Relaxed structures: Im-3m Li(100) on Fm-3m NbC(100)

4 cells of Li(100) on 5 of NbC(100), with [010] along [01-3]; the film is strained by +1.8% and +1.8% in the plane and −2.6% along its normal. The learned potential PET-MAD placed the film on the substrate, for up to three pairs of terminations. DFT then relaxed up to 6 Å on each side of the interface, with the rest of the substrate held and the rest of the film rigid, and the same atoms of each slab alone.

The interface (C30Li28Nb30), relaxed in r2SCAN+rVV10:
88
Lattice="3.1643 6.3287 0 -6.3287 3.1643 0 0 0 38.4" pbc="T T F"
C -6.325 3.164 7.628
C -3.161 3.164 7.628
C 0.004 3.164 7.628
C -3.161 6.329 7.628
C 0.004 6.329 7.628
Nb -1.579 1.585 7.845
Nb -4.743 4.749 7.845
Nb -1.579 4.749 7.845
Nb 1.586 4.749 7.845
Nb -1.579 7.913 7.845
C -1.58 1.581 9.91
C -4.745 4.746 9.91
C -1.58 4.746 9.91
C 1.584 4.746 9.91
C -1.58 7.91 9.91
Nb -6.327 3.164 9.966
Nb -3.162 3.164 9.966
Nb 0.002 3.164 9.966
Nb -3.162 6.329 9.966
Nb 0.002 6.329 9.966
C 0 0 12.163
Nb -1.582 1.582 12.163
C -3.164 3.164 12.163
C 0 3.164 12.163
Nb -4.746 4.747 12.163
Nb -1.582 4.747 12.163
Nb 1.582 4.747 12.163
C -3.164 6.329 12.163
C 0 6.329 12.163
Nb -1.582 7.911 12.163
C -1.582 1.582 14.373
Nb -6.327 3.164 14.395
Nb -3.165 3.165 14.396
Nb -0.001 3.165 14.396
C -4.747 4.747 14.373
C -1.582 4.747 14.373
C 1.582 4.747 14.381
Nb -3.165 6.327 14.396
Nb 0 6.33 14.396
C -1.583 7.911 14.374
Nb -1.585 1.582 16.604
C -3.165 3.164 16.637
C 0.002 3.164 16.648
Nb -4.745 4.744 16.603
Nb -1.584 4.744 16.603
Nb 1.581 4.747 16.607
C -3.165 6.331 16.648
C -0.001 6.326 16.648
C 3.161 6.329 16.648
Nb -1.582 7.913 16.603
Nb -3.165 3.163 18.735
Nb 0.008 3.158 18.749
Nb -3.159 6.337 18.749
Nb -0.009 0.006 18.752
Nb -0.007 6.32 18.752
C -1.587 1.579 18.863
C -1.58 4.742 18.861
C 1.581 4.746 18.929
C -4.743 4.75 18.863
C -1.586 7.914 18.864
Li -1.777 1.531 20.908
Li -1.534 4.544 20.903
Li -4.541 4.809 20.909
Li -1.646 8.106 20.912
Li 1.583 4.751 21.139
Li 0.019 1.417 22.87
Li -1.501 6.309 22.875
Li -3.143 3.124 23.02
Li -0.516 3.898 24.181
Li -3.948 5.714 24.197
Li 0.853 6.852 24.276
Li -2.54 8.592 24.291
Li 0.034 1.513 26.229
Li -3.13 3.096 26.229
Li 1.616 4.678 26.229
Li -1.548 6.26 26.229
Li -0.757 3.888 27.872
Li -3.922 5.47 27.872
Li 0.825 7.052 27.872
Li -2.34 8.634 27.872
Li 0.035 1.519 29.489
Li -3.129 3.101 29.489
Li 1.617 4.683 29.489
Li -1.547 6.265 29.489
Li -0.757 3.892 31.287
Li -3.921 5.474 31.287
Li 0.825 7.056 31.287
Li -2.339 8.638 31.287

The strained slab of Im-3m Li(100) alone (Li28), relaxed in r2SCAN+rVV10:
28
Lattice="3.1643 6.3287 0 -6.3287 3.1643 0 0 0 24" pbc="T T F"
Li -0.766 3.911 6.42
Li -3.931 5.493 6.42
Li 0.816 7.075 6.42
Li -2.349 8.657 6.42
Li 0.025 1.537 8.313
Li -3.14 3.119 8.313
Li 1.607 4.701 8.313
Li -1.558 6.283 8.313
Li -0.767 3.909 10.095
Li -3.931 5.492 10.095
Li 0.816 7.074 10.095
Li -2.349 8.656 10.095
Li 0.025 1.535 12.002
Li -3.14 3.117 12.002
Li 1.607 4.699 12.002
Li -1.557 6.281 12.002
Li -0.767 3.909 13.645
Li -3.931 5.492 13.645
Li 0.815 7.074 13.645
Li -2.349 8.656 13.645
Li 0.026 1.54 15.261
Li -3.138 3.122 15.261
Li 1.608 4.704 15.261
Li -1.556 6.287 15.261
Li -0.766 3.913 17.06
Li -3.93 5.495 17.06
Li 0.816 7.077 17.06
Li -2.348 8.659 17.06
